Relaxed surfaces of In6Se7 (P21/m)

Miller indices refer to the conventional cell with roughly a = 9.5 Å, b = 4.1 Å, c = 17.9 Å, beta = 100.8°. A slab's termination, or an adsorbate's site, needn't be the most stable one. Unless it was free, the lattice is the bulk crystal's, which may come from another functional.

A (001) slab with In4Se6 beyond the crystal's formula (16 In and 20 Se atoms), relaxed in r2SCAN+rVV10:
36
Lattice="4.0647 0 0 0 9.4653 0 0 0 37.2543" pbc="T T F"
Se 1.016 1.861 7.129
Se 3.048 5.621 7.619
In 1.016 4.138 8.307
In 3.048 0.734 8.563
Se 1.016 8.351 9.135
In 3.048 6.454 10.239
Se 3.048 1.788 10.912
Se 1.016 4.765 10.862
In 1.016 0.058 11.703
Se 3.048 7.82 12.475
In 3.048 4.103 13.475
Se 1.016 1.512 14.034
Se 1.016 5.905 15.324
In 3.048 0.62 15.494
In 3.048 7.407 16.245
Se 3.048 2.814 17.033
In 1.016 4.59 17.755
Se 3.048 6.22 18.61
Se 1.016 9.396 18.644
In 3.048 1.56 19.499
Se 1.016 3.337 20.221
In 1.016 8.209 21.009
In 1.016 5.531 21.761
Se 3.048 0.246 21.931
Se 3.048 4.639 23.221
In 1.016 2.047 23.779
Se 1.016 7.796 24.779
In 3.048 6.092 25.551
Se 1.016 4.362 26.342
Se 3.048 1.386 26.392
In 1.016 9.162 27.016
Se 3.048 7.265 28.119
In 1.016 5.417 28.692
In 3.048 2.012 28.947
Se 1.016 0.53 29.635
Se 3.048 4.289 30.125

A (001) slab with In2Se3 beyond the crystal's formula (20 In and 24 Se atoms), relaxed in r2SCAN+rVV10:
44
Lattice="4.0647 0 0 0 9.4653 0 0 0 45.4795" pbc="T T F"
Se 3.048 0.933 7.146
In 1.016 1.692 8.408
Se 1.016 4.255 9.16
Se 1.016 0.052 10.737
In 3.048 3.993 10.828
In 3.048 1.422 11.831
Se 3.048 6.181 12.381
In 1.016 7.911 13.172
Se 1.016 3.24 13.992
Se 3.048 0.034 14.069
In 3.048 4.86 14.857
Se 1.016 6.635 15.635
In 1.016 1.981 16.322
In 1.016 8.822 17.246
Se 3.048 3.469 17.255
In 1.016 5.327 18.816
Se 3.048 7.966 18.76
Se 1.016 1.675 20
In 3.048 0.175 20.932
Se 3.048 4.759 21.116
In 1.016 3.223 22.16
Se 1.016 7.962 22.151
Se 3.048 1.503 23.328
In 3.048 6.242 23.319
Se 1.016 4.706 24.364
In 1.016 9.291 24.547
Se 3.048 7.791 25.48
Se 1.016 1.5 26.72
In 3.048 4.139 26.664
In 3.048 0.643 28.234
Se 1.016 5.997 28.225
In 3.048 7.485 29.158
Se 3.048 2.83 29.845
In 1.016 4.606 30.622
Se 1.016 9.432 31.41
Se 3.048 6.225 31.487
In 3.048 1.554 32.307
Se 1.016 3.285 33.098
In 1.016 8.043 33.648
In 1.016 5.472 34.652
Se 3.048 9.413 34.742
Se 3.048 5.21 36.32
In 3.048 7.773 37.072
Se 1.016 8.532 38.334

A (001) slab with In6Se6 beyond the crystal's formula (42 In and 48 Se atoms), relaxed in r2SCAN+rVV10:
90
Lattice="8.1293 0 0 0 9.4653 0 0 0 45.4795" pbc="T T F"
Se 3.047 1.23 7.012
Se 7.112 1.008 7.223
In 1.077 1.865 8.452
In 5.017 1.865 8.452
In 7.113 8.053 8.984
Se 1 4.436 9.114
Se 5.096 4.436 9.113
Se 1.032 0.277 10.663
Se 5.063 0.276 10.663
In 3.048 4.192 10.786
In 7.112 4.156 10.828
In 7.113 1.6 11.855
In 3.049 1.669 11.938
Se 3.048 6.343 12.33
Se 7.113 6.355 12.31
In 1.018 7.953 13.309
In 5.078 7.953 13.309
Se 1.017 3.352 13.892
Se 5.08 3.352 13.893
Se 7.113 0.156 14.043
Se 3.048 0.149 14.068
In 3.048 4.945 14.858
In 7.113 4.951 14.87
Se 1.017 6.681 15.684
Se 5.08 6.681 15.684
In 1.016 2.007 16.219
In 5.082 2.008 16.219
Se 3.049 3.483 17.18
Se 7.114 3.482 17.183
In 1.015 8.922 17.375
In 5.082 8.921 17.375
Se 3.048 7.93 18.777
Se 7.113 7.929 18.778
In 1.016 5.307 18.887
In 5.078 5.307 18.887
Se 1.017 1.653 19.955
Se 5.081 1.654 19.955
In 3.049 0.181 20.942
In 7.113 0.182 20.942
Se 3.048 4.719 21.109
Se 7.113 4.719 21.108
Se 1.016 7.94 22.134
Se 5.081 7.939 22.133
In 1.015 3.19 22.181
In 5.081 3.19 22.181
Se 3.048 1.526 23.347
Se 7.113 1.526 23.346
In 3.048 6.275 23.298
In 7.114 6.275 23.298
Se 1.016 4.746 24.372
Se 5.081 4.747 24.371
In 1.016 9.284 24.538
In 5.08 9.284 24.537
Se 3.048 7.811 25.524
Se 7.113 7.812 25.525
In 3.051 4.159 26.593
In 7.113 4.158 26.593
Se 1.016 1.537 26.701
Se 5.081 1.536 26.703
In 3.048 0.544 28.105
In 7.114 0.544 28.104
Se 1.016 5.983 28.297
Se 5.081 5.983 28.299
In 3.047 7.458 29.26
In 7.113 7.458 29.261
Se 3.049 2.785 29.796
Se 7.113 2.784 29.795
In 1.016 4.514 30.609
In 5.081 4.521 30.622
Se 1.017 9.309 31.437
Se 5.081 9.316 31.412
Se 3.05 6.113 31.587
Se 7.112 6.113 31.587
In 3.051 1.513 32.17
In 7.112 1.512 32.17
Se 5.081 3.123 33.149
Se 1.017 3.11 33.169
In 5.08 7.797 33.542
In 1.016 7.866 33.625
In 1.017 5.31 34.651
In 5.081 5.273 34.693
Se 3.066 9.189 34.816
Se 7.097 9.188 34.817
Se 3.034 5.03 36.366
Se 7.129 5.029 36.366
In 1.016 1.413 36.495
In 3.112 7.601 37.028
In 7.052 7.6 37.028
Se 1.017 8.457 38.256
Se 5.082 8.236 38.467

A (001) slab with Se beyond the crystal's formula (30 In and 36 Se atoms), relaxed in r2SCAN+rVV10:
66
Lattice="4.0647 0 0 0 18.9307 0 0 0 37.2543" pbc="T T F"
Se 1.07 11.309 7.213
Se 3.122 4.415 8.059
Se 3.105 15.1 8.095
In 3.102 9.911 8.5
In 1.073 13.43 8.597
Se 1.07 7.958 9.135
In 1.077 3.253 9.223
Se 1.542 0.749 9.394
In 3.102 6.265 10.221
In 3.105 15.498 10.704
Se 3.102 11.02 10.865
Se 1.073 13.919 11.241
Se 1.06 4.735 11.398
In 1.067 9.304 11.684
In 1.06 0.128 11.762
Se 3.114 17.433 12.406
Se 3.097 7.743 12.649
In 3.086 4.718 13.724
Se 1.036 1.701 13.849
Se 1.063 10.97 13.979
In 3.096 13.421 14.051
Se 1.06 15.544 15.343
In 3.071 0.746 15.359
In 3.096 10.029 15.392
Se 1.054 6.153 15.631
In 3.092 17.036 16.328
In 3.086 7.597 16.673
Se 3.083 2.9 16.993
Se 3.093 12.327 16.994
In 1.06 14.075 17.735
In 1.053 4.618 17.874
Se 1.053 18.894 18.347
Se 1.059 9.374 18.614
Se 3.091 15.708 18.641
Se 3.085 6.187 18.908
In 3.086 1.532 19.38
In 3.092 11.006 19.519
Se 1.05 3.251 20.261
Se 1.061 12.754 20.26
In 1.053 17.484 20.582
In 1.059 8.045 20.927
Se 3.087 18.929 21.623
In 1.039 5.404 21.895
Se 3.092 9.537 21.911
In 1.063 15.052 21.862
In 1.064 11.66 23.204
Se 3.096 14.111 23.275
Se 3.069 4.449 23.406
In 1.054 1.433 23.531
Se 1.065 17.338 24.605
Se 1.082 7.648 24.849
In 3.092 6.022 25.492
In 3.1 15.777 25.57
Se 3.093 1.415 25.856
Se 3.105 11.162 26.013
Se 1.07 14.061 26.389
In 1.073 9.583 26.551
In 1.069 18.816 27.034
Se 3.575 5.402 27.861
In 3.11 2.898 28.032
Se 3.102 17.123 28.119
In 3.105 11.651 28.657
In 1.07 15.17 28.754
Se 1.089 1.735 29.196
Se 1.073 9.981 29.16
Se 3.103 13.772 30.041

A (001) slab with In4Se7 beyond the crystal's formula (34 In and 42 Se atoms), relaxed in r2SCAN+rVV10:
76
Lattice="4.0647 0 0 0 18.9307 0 0 0 39.6464" pbc="T T F"
Se 3.048 17.408 7.12
Se 1.016 1.677 8.211
In 1.016 16.009 8.18
Se 1.016 10.871 8.316
In 3.048 0.247 9.17
Se 3.048 4.979 9.336
Se 3.048 14.19 9.296
In 3.048 9.665 9.584
In 1.016 3.438 10.154
In 1.016 12.636 10.424
Se 1.016 7.963 10.53
Se 1.016 17.347 10.517
Se 3.048 1.458 11.578
In 3.048 6.07 11.736
In 3.048 15.743 11.671
Se 3.048 11.093 11.817
Se 1.016 4.512 12.633
Se 1.016 14.216 12.667
In 1.016 0.005 12.919
In 1.016 9.263 12.938
Se 3.048 7.726 13.817
Se 3.048 17.357 13.822
In 3.048 13.729 14.974
Se 1.016 1.614 15.121
In 3.048 4.246 15.111
Se 1.016 10.964 15.074
In 3.048 0.668 16.569
In 3.048 10.135 16.587
Se 1.016 15.512 16.644
Se 1.016 6.081 16.678
In 3.048 17.016 17.592
In 3.048 7.572 17.665
Se 3.048 2.861 18.208
Se 3.048 12.308 18.213
In 1.016 4.618 19.004
In 1.016 14.084 18.989
Se 1.016 9.373 19.746
Se 1.016 18.858 19.704
Se 3.048 6.223 19.942
Se 3.048 15.708 19.9
In 3.048 1.532 20.642
In 3.048 10.997 20.657
Se 1.016 3.289 21.438
Se 1.016 12.774 21.433
In 1.016 17.509 21.981
In 1.016 8.065 22.055
Se 3.048 0.069 22.969
Se 3.048 9.569 23.003
In 1.016 5.483 23.077
In 1.016 14.946 23.059
In 1.016 1.905 24.536
Se 3.048 4.536 24.525
Se 3.048 14.117 24.572
In 1.016 11.352 24.672
Se 1.016 7.724 25.825
Se 1.016 17.355 25.829
In 3.048 6.146 26.728
In 3.048 15.818 26.708
Se 3.048 1.638 27.014
Se 3.048 10.865 26.98
Se 1.016 13.988 27.83
In 1.016 0.081 27.91
In 1.016 9.338 27.976
Se 1.016 4.693 28.068
Se 3.048 7.735 29.129
Se 3.048 17.118 29.117
In 3.048 12.445 29.222
In 3.048 2.712 29.492
In 1.016 15.416 30.062
Se 1.016 1.171 30.31
Se 1.016 10.891 30.35
In 1.016 5.904 30.476
Se 3.048 14.21 31.331
Se 3.048 4.474 31.435
In 3.048 9.072 31.466
Se 1.016 7.673 32.526

A (001) slab with In4Se4 beyond the crystal's formula (40 In and 46 Se atoms), relaxed in r2SCAN+rVV10:
86
Lattice="4.0647 0 0 0 18.9307 0 0 0 45.4795" pbc="T T F"
Se 3.048 10.219 7.298
In 1.016 11.067 8.567
Se 1.016 13.651 9.146
Se 1.016 4.896 9.26
In 3.048 7.409 9.364
In 3.048 3.996 10.662
Se 1.016 18.756 10.699
In 3.048 13.508 10.848
Se 1.016 9.617 10.889
In 3.048 1.329 11.55
In 3.048 11.034 12.085
Se 3.048 6.249 12.402
Se 3.048 15.63 12.408
In 1.016 17.492 13.08
In 1.016 7.85 13.345
Se 1.016 3.324 13.865
Se 3.048 0.183 13.981
Se 1.016 12.666 14.031
Se 3.048 9.49 14.195
In 3.048 4.837 14.861
In 3.048 14.366 14.86
Se 1.016 16.149 15.555
Se 1.016 6.594 15.749
In 1.016 1.891 16.089
In 1.016 11.428 16.38
Se 3.048 3.345 17.152
Se 3.048 12.963 17.25
In 1.016 18.287 17.229
In 1.016 8.811 17.351
Se 3.048 17.431 18.744
In 1.016 5.148 18.756
Se 3.048 7.917 18.834
In 1.016 14.801 18.842
Se 1.016 1.698 19.95
Se 1.016 11.133 20.019
In 3.048 0.203 20.882
In 3.048 9.634 20.959
Se 3.048 4.772 21.115
Se 3.048 14.196 21.118
In 1.016 3.228 22.141
Se 1.016 17.434 22.129
Se 1.016 7.965 22.204
In 1.016 12.668 22.197
Se 3.048 1.501 23.276
In 3.048 6.237 23.338
In 3.048 15.728 23.283
Se 3.048 10.962 23.35
Se 1.016 4.694 24.365
Se 1.016 14.2 24.362
In 1.016 18.762 24.52
In 1.016 9.262 24.597
Se 3.048 7.767 25.53
Se 3.048 17.263 25.461
Se 1.016 1.548 26.645
In 3.048 13.595 26.637
In 3.048 4.318 26.723
Se 1.016 10.965 26.735
In 3.048 0.654 28.129
Se 1.016 15.433 28.23
Se 1.016 6.12 28.328
In 3.048 10.109 28.251
In 3.048 16.968 29.1
In 3.048 7.574 29.39
Se 3.048 2.871 29.731
Se 3.048 12.247 29.924
In 1.016 4.628 30.619
In 1.016 14.03 30.62
Se 1.016 18.906 31.285
Se 3.048 15.73 31.448
Se 1.016 9.282 31.498
Se 3.048 6.141 31.615
In 3.048 1.615 32.135
In 3.048 10.904 32.4
Se 1.016 3.216 33.078
Se 1.016 12.766 33.072
In 1.016 17.362 33.395
In 1.016 8.136 33.93
In 1.016 14.888 34.631
Se 3.048 18.779 34.59
In 1.016 5.469 34.817
Se 3.048 9.64 34.78
In 1.016 2.057 36.116
Se 3.048 4.569 36.22
Se 3.048 14.745 36.333
In 3.048 17.329 36.912
Se 1.016 18.177 38.181

A (001) slab with Se beyond the crystal's formula (18 In and 22 Se atoms), relaxed in r2SCAN+rVV10:
40
Lattice="4.0647 0 0 0 9.4653 0 0 0 39.6464" pbc="T T F"
Se 3.048 7.736 7.077
Se 1.016 1.516 8.161
In 1.016 6.411 8.225
In 3.048 0.086 9.078
Se 3.048 4.641 9.296
In 1.016 2.982 10.43
Se 1.016 7.809 10.525
Se 3.048 1.347 11.562
In 3.048 6.13 11.634
Se 1.016 4.599 12.635
In 1.016 9.25 13.012
Se 3.048 7.69 13.849
In 3.048 4.342 15.016
Se 1.016 1.547 15.07
In 3.048 0.681 16.568
Se 1.016 6.075 16.691
In 3.048 7.586 17.656
Se 3.048 2.856 18.208
In 1.016 4.619 19.01
Se 1.016 9.379 19.708
Se 3.048 6.237 19.938
In 3.048 1.531 20.637
Se 1.016 3.294 21.439
In 1.016 8.03 21.991
Se 3.048 0.075 22.956
In 1.016 5.47 23.079
In 1.016 1.809 24.631
Se 3.048 4.603 24.576
Se 1.016 7.926 25.797
In 3.048 6.365 26.635
Se 3.048 1.551 27.012
In 1.016 0.02 28.013
Se 1.016 4.803 28.084
Se 3.048 7.806 29.122
In 3.048 3.168 29.217
Se 1.016 1.509 30.35
In 1.016 6.064 30.568
In 3.048 9.204 31.422
Se 3.048 4.635 31.485
Se 1.016 7.88 32.57

A (001) slab with In4Se5 beyond the crystal's formula (34 In and 40 Se atoms), relaxed in r2SCAN+rVV10:
74
Lattice="8.1293 0 0 0 9.4653 0 0 0 39.6464" pbc="T T F"
In 5.08 4.231 7.023
Se 1.016 1.556 8.313
Se 5.08 1.555 8.349
Se 3.177 4.839 9.272
Se 6.984 4.84 9.272
In 3.022 0.281 9.613
In 7.139 0.281 9.613
In 1.016 3.528 10.046
Se 5.08 7.986 10.436
In 5.081 3.27 10.516
Se 1.016 7.97 10.457
In 3.059 6.281 11.646
In 7.101 6.28 11.647
Se 3.093 1.661 11.852
Se 7.067 1.662 11.852
Se 1.016 4.652 12.459
Se 5.079 4.792 12.703
In 5.08 9.408 12.905
In 1.016 9.351 12.961
Se 3.057 7.857 13.841
Se 7.104 7.858 13.841
In 3.03 4.242 15.038
In 7.112 4.241 15.04
Se 1.017 1.575 15.108
Se 5.08 1.592 15.116
In 3.053 0.67 16.573
In 7.109 0.67 16.572
Se 1.011 6.079 16.655
Se 5.078 6.055 16.651
In 3.046 7.564 17.629
In 7.106 7.566 17.632
Se 3.044 2.857 18.21
Se 7.117 2.855 18.21
In 1.014 4.62 18.993
In 5.081 4.612 18.992
Se 1.019 9.386 19.726
Se 5.08 9.388 19.728
Se 3.049 6.227 19.919
Se 7.11 6.229 19.921
In 3.048 1.539 20.654
In 7.115 1.531 20.654
Se 1.012 3.295 21.437
Se 5.085 3.293 21.437
In 1.024 8.05 22.015
In 5.083 8.052 22.017
Se 3.051 0.095 22.996
Se 7.118 0.071 22.992
In 1.021 5.48 23.075
In 5.077 5.48 23.073
Se 3.049 4.558 24.53
Se 7.113 4.575 24.539
In 1.017 1.909 24.606
In 5.099 1.908 24.608
Se 1.025 7.758 25.806
Se 5.073 7.759 25.805
In 3.049 6.208 26.742
In 7.113 6.265 26.686
Se 3.05 1.358 26.944
Se 7.114 1.498 27.187
Se 1.063 4.489 27.794
Se 5.036 4.489 27.794
In 1.029 9.336 27.999
In 5.07 9.335 28
In 3.048 2.88 29.13
Se 3.049 7.63 29.21
Se 7.113 7.645 29.19
In 7.113 2.623 29.6
In 0.991 5.87 30.033
In 5.108 5.869 30.033
Se 1.145 1.311 30.374
Se 4.952 1.311 30.374
Se 3.049 4.595 31.298
Se 7.114 4.595 31.333
In 3.049 1.919 32.624

A (001) slab with In4Se6 beyond the crystal's formula (16 In and 20 Se atoms), relaxed in r2SCAN+rVV10:
36
Lattice="4.0647 0 0 0 9.4653 0 0 0 38.02" pbc="T T F"
Se 1.016 0.213 7.447
In 3.048 1.439 8.72
Se 3.048 6.183 8.728
In 1.016 7.817 9.472
Se 1.016 3.106 9.797
Se 3.048 9.366 10.817
In 3.048 5.085 11.128
In 1.016 1.671 12.099
Se 1.016 6.585 12.067
Se 3.048 3.256 13.056
In 1.016 8.9 13.812
In 1.016 4.943 14.934
Se 3.048 7.826 15.186
Se 1.016 1.684 16.178
In 3.048 0.193 17.169
Se 3.048 4.749 17.378
In 1.016 3.221 18.421
Se 1.016 7.966 18.504
Se 3.048 1.499 19.516
In 3.048 6.244 19.598
Se 1.016 4.716 20.642
In 1.016 9.272 20.851
Se 3.048 7.781 21.842
Se 1.016 1.639 22.833
In 3.048 4.522 23.086
In 3.048 0.565 24.208
Se 1.016 6.209 24.963
In 3.048 7.795 25.921
Se 3.048 2.88 25.953
In 1.016 4.38 26.892
Se 1.016 0.099 27.203
Se 3.048 6.359 28.223
In 3.048 1.649 28.548
Se 1.016 3.282 29.292
In 1.016 8.026 29.3
Se 3.048 9.252 30.573

A (001) slab with In4Se beyond the crystal's formula (34 In and 36 Se atoms), relaxed in r2SCAN+rVV10:
70
Lattice="8.1293 0 0 0 9.4653 0 0 0 39.6464" pbc="T T F"
In 5.072 2.637 6.842
Se 5.205 9.451 8.259
Se 1.172 0.283 8.413
Se 7.009 3.957 8.76
Se 3.135 3.778 8.899
In 3.185 8.636 9.723
In 7.246 8.698 9.716
In 0.899 2.633 9.853
In 5.191 2.696 10.422
In 3.058 5.951 10.714
In 7.174 6.075 10.828
Se 7.369 1.198 11.566
Se 3.411 0.972 11.703
Se 1.044 4.652 11.876
Se 5.114 4.873 12.067
In 1.059 9.245 13.14
In 4.94 8.991 13.411
Se 7.092 7.558 13.582
Se 2.917 7.41 13.752
In 3.032 4.556 14.612
In 7.099 4.642 14.573
Se 5.101 1.498 15.138
Se 1.035 1.559 15.139
In 3.042 0.689 16.64
In 7.152 0.679 16.623
Se 1.003 5.965 16.611
Se 5.084 5.979 16.593
In 3.037 7.506 17.504
In 7.112 7.516 17.542
Se 3.051 2.838 18.226
Se 7.112 2.831 18.222
In 1.013 4.601 18.994
In 5.078 4.606 18.987
Se 3.046 6.241 19.839
Se 1.02 9.381 19.789
Se 5.084 9.375 19.808
Se 7.109 6.235 19.858
In 3.051 1.544 20.66
In 7.116 1.549 20.652
Se 1.018 3.319 21.424
Se 5.078 3.313 21.42
In 1.018 8.1 22.105
In 5.092 8.11 22.142
Se 7.127 0.185 23.036
In 0.977 5.472 23.024
In 5.088 5.462 23.007
Se 3.045 0.171 23.054
Se 7.094 4.591 24.507
Se 3.028 4.652 24.508
In 5.097 1.594 25.035
In 1.031 1.508 25.073
Se 5.213 8.205 25.894
Se 1.037 8.058 26.065
In 3.189 6.625 26.236
In 7.07 6.371 26.506
Se 3.016 1.278 27.579
Se 7.086 1.499 27.771
Se 4.718 5.178 27.943
Se 0.761 4.952 28.081
In 0.955 0.076 28.819
In 5.072 0.2 28.933
In 2.938 3.455 29.225
In 7.23 3.518 29.794
In 0.883 6.918 29.93
In 4.944 6.98 29.923
Se 4.995 2.372 30.748
Se 1.12 2.194 30.887
Se 6.957 5.868 31.234
Se 2.924 6.165 31.387
In 3.057 3.513 32.805

A (001) slab (12 In and 14 Se atoms), relaxed in r2SCAN+rVV10 with the first 12 atoms held:
26
Lattice="4.0647 0 0 0 9.4653 0 0 0 30.5583" pbc="T T F"
Se 1.016 4.714 11.555
In 1.016 9.281 11.753
Se 3.048 7.786 12.693
Se 1.016 1.549 13.866
In 3.048 4.254 13.889
In 3.048 0.679 15.369
Se 1.016 6.078 15.483
In 3.048 7.58 16.449
Se 3.048 2.853 17.017
In 1.016 4.624 17.808
Se 1.016 9.378 18.519
Se 3.048 6.238 18.736
Se 1.016 1.547 7.233
Se 3.048 4.869 8.243
In 3.048 0.317 8.484
In 1.016 3.402 9.182
Se 1.016 7.991 9.314
In 3.048 6.186 10.547
Se 3.048 1.626 10.722
In 3.048 1.534 19.45
Se 1.016 3.282 20.266
In 1.016 8.102 20.84
Se 3.048 0.134 21.816
In 1.016 5.531 21.9
In 1.016 2.314 23.245
Se 3.048 4.766 23.39

A (11-2) slab (36 In and 42 Se atoms), relaxed in r2SCAN+rVV10 with the first 26 atoms held:
78
Lattice="10.3012 0 0 4.0475 18.4508 0 0 0 24.3814" pbc="T T F"
Se 2.925 11.304 10.69
Se 2.327 3.71 10.761
In 0.948 1.441 10.937
Se 9.723 12.955 10.856
Se 5.957 14.6 10.904
In 11.72 14.795 11.114
Se 13.887 17.628 11.097
In 11.403 6.473 11.571
Se 8.871 2.915 11.679
In 7.664 0.49 11.988
In 4.158 9.325 11.953
Se 10.119 16.721 12.049
In 10.941 10.84 12.16
In 7.293 12.6 12.221
Se 8.116 6.719 12.333
In 6.523 4.499 12.394
In 3.775 14.115 12.428
Se 5.316 2.074 12.703
In 6.832 16.966 12.81
Se 4.347 5.811 13.284
In 6.515 8.645 13.268
In 2.938 3.548 13.444
Se 1.976 8.84 13.477
Se 8.512 10.485 13.526
Se 1.559 1.279 13.62
Se 5.008 12.136 13.691
Se 4.687 9.743 7.015
Se 7.812 12.785 7.036
Se 3.735 2.441 7.115
Se 5.541 16.477 7.144
Se 11.538 11.504 7.175
In 2.267 0.453 7.675
Se 10.136 1.387 8.046
In 2.335 4.968 8.047
In 5.603 12.063 8.122
In 3.047 13.163 8.192
Se 9.491 5.174 8.329
Se 11.915 15.353 8.464
In 13.767 17.277 8.54
In 2.458 9.642 8.637
In 9.254 11.429 8.689
In 5.979 8.391 8.835
In 7.877 15.466 8.797
In 8.06 3.18 9.196
Se 6.782 0.881 9.283
In 4.54 2.284 9.674
In 8.279 7.054 9.651
Se 10.165 9.147 9.748
Se 5.864 4.636 9.777
Se 3.65 7.604 9.92
Se 3.127 0.027 10.181
Se 6.698 10.795 10.169
Se 11.06 4.962 14.2
Se 11.536 12.644 14.212
Se 4.284 15.836 14.461
Se 8.323 0.353 14.604
Se 8.07 14.293 14.633
In 9.647 2.705 14.708
In 9.955 16.386 14.73
Se 7.404 4.108 15.099
In 6.127 1.809 15.186
In 12.256 15.049 15.547
In 10.358 7.974 15.584
In 8.98 12.01 15.693
In 5.475 13.798 15.744
In 4.468 6.163 15.842
Se 6.319 8.087 15.917
Se 8.743 18.266 16.052
In 4.886 10.276 16.19
In 1.55 0.021 16.334
Se 4.051 3.602 16.335
In 12.632 11.377 16.26
In 1.619 4.536 16.706
Se 2.393 6.963 17.238
Se 6.697 11.936 17.206
Se 10.452 2.548 17.266
Se 10.423 10.654 17.346
Se 3.247 13.696 17.366

A (21-1) slab (48 In and 56 Se atoms), relaxed in r2SCAN+rVV10 with the first 46 atoms held:
104
Lattice="12.4771 0 0 -5.163 17.4161 0 0 0 28.5035" pbc="T T F"
Se 7.926 14.758 11.642
Se 1.84 10.446 12.002
In 8.082 11.014 11.975
Se -0.896 15.918 12.041
In -1.471 5.576 12.096
In 5.468 15.726 12.159
In -0.828 9.677 12.431
Se 5.394 8.967 12.455
In -3.387 16.995 12.524
Se 2.867 17.003 12.537
In 5.405 0.749 12.9
Se 11.628 0.741 12.887
In 2.846 8.066 12.993
Se 9.1 8.776 12.97
In 9.027 2.017 13.265
In 3.488 12.167 13.328
Se 2.914 1.825 13.384
In 6.412 6.729 13.449
Se 0.178 7.297 13.423
Se 6.568 2.986 13.782
In -1.871 13.685 14.004
Se 3.949 5.795 14.063
Se 1.505 13.72 14.223
Se 10.342 4.187 14.281
Se 7.898 12.112 14.441
In 1.241 4.222 14.5
Se 5.278 14.921 14.721
Se -0.809 10.61 15.081
In 5.434 11.177 15.054
Se -3.545 16.082 15.12
In 8.358 5.74 15.175
In 2.82 15.889 15.238
Se 2.746 9.13 15.534
In 9.001 9.841 15.51
Se 0.219 17.166 15.616
In 6.442 17.158 15.603
In 2.756 0.912 15.979
Se 8.979 0.904 15.966
Se 6.452 8.94 16.049
In 0.197 8.23 16.073
In 6.379 2.181 16.344
In 0.84 12.331 16.408
Se 0.266 1.988 16.463
In 3.764 6.893 16.528
Se 10.007 7.461 16.502
Se 3.92 3.149 16.861
Se -2.355 15.35 7.877
In 3.48 13.61 7.985
In -3.009 12.781 8.128
Se 6.967 13.39 8.071
Se 1.156 11.641 8.169
Se 4.696 10.224 8.668
Se 1.597 15.926 8.664
In -1.224 10.895 8.997
Se 8.032 8.621 9.141
In -4.642 15.774 9.223
In 2.195 9.623 9.511
In -0.811 16.768 9.536
Se 5.42 16.933 9.451
Se 1.645 0.696 9.935
Se -0.555 8.606 9.875
In 7.826 0.488 9.98
In 5.596 7.977 10.005
Se 5.408 1.666 10.228
Se 2.995 7.183 10.182
In 6.141 11.844 10.15
In 11.66 1.834 10.449
Se 9.116 2.719 10.584
In 8.966 6.886 10.744
In 1.008 13.594 10.8
Se 0.335 4.143 10.875
Se 6.625 5.625 11.028
Se 4.201 13.515 11.096
In 3.423 4.136 11.218
Se -1.885 12.003 11.41
Se 1.254 5.904 17.094
In -4.054 13.771 17.285
Se 7.646 4.392 17.408
Se 5.221 12.282 17.476
Se -0.965 13.764 17.628
In 10.839 4.313 17.703
In 2.88 11.021 17.759
Se 2.73 15.188 17.92
In 0.187 16.072 18.055
Se 8.852 10.723 18.321
Se 6.439 16.241 18.276
In 5.705 6.063 18.353
In 9.184 0.003 18.524
In 6.251 9.93 18.499
Se -0.076 9.301 18.628
Se -2.276 17.211 18.569
In 0.181 1.138 18.967
In 9.652 8.284 18.993
Se 6.426 0.974 19.053
In 4.011 2.133 19.28
Se 3.814 9.286 19.363
In 0.593 7.012 19.507
Se 10.249 1.981 19.839
Se 7.15 7.682 19.835
Se -1.786 6.266 20.334
Se 4.88 4.517 20.432
In 2.378 5.126 20.375
In 8.367 4.297 20.519
Se 1.724 2.556 20.626

A (10-2) slab (24 In and 28 Se atoms), relaxed in r2SCAN+rVV10 with the first 20 atoms held:
52
Lattice="4.0647 0 0 0 23.3734 0 0 0 27.3837" pbc="T T F"
Se 3.048 3.548 11.08
Se 3.048 15.083 11.269
In 1.016 1.776 11.87
Se 1.016 6.764 12.216
In 1.016 9.494 12.337
In 1.016 20.639 12.406
Se 3.048 0.007 12.451
Se 3.048 18.917 12.879
Se 1.016 12.149 12.956
In 1.016 16.512 13.171
In 3.048 4.939 14.213
Se 3.048 9.303 14.428
Se 1.016 2.535 14.505
Se 1.016 21.445 14.933
In 3.048 0.812 14.978
In 3.048 11.958 15.046
Se 3.048 14.688 15.168
In 3.048 19.676 15.514
Se 1.016 6.369 16.115
Se 1.016 17.904 16.303
Se 1.016 8.093 6.904
Se 1.016 4.09 7.453
In 3.048 10.573 7.548
Se 3.048 16.076 7.475
In 3.048 6.82 7.949
Se 3.048 20.935 8.101
In 3.048 2.757 8.537
In 3.048 18.388 8.651
Se 1.016 12.71 8.972
Se 1.016 0.881 9.213
In 1.016 15.412 9.241
In 1.016 21.61 9.754
Se 1.016 18.018 10.224
In 3.048 6.18 10.622
Se 3.048 9.813 10.553
In 3.048 12.514 10.824
In 1.016 8.937 16.56
Se 1.016 11.639 16.83
In 1.016 15.272 16.762
Se 3.048 3.434 17.16
In 3.048 23.215 17.63
In 3.048 6.039 18.143
Se 3.048 20.57 18.17
Se 3.048 8.741 18.412
In 1.016 3.064 18.732
In 1.016 18.695 18.847
Se 1.016 0.516 19.282
In 1.016 14.632 19.435
In 1.016 10.878 19.836
Se 1.016 5.375 19.908
Se 3.048 17.362 19.93
Se 3.048 13.359 20.479
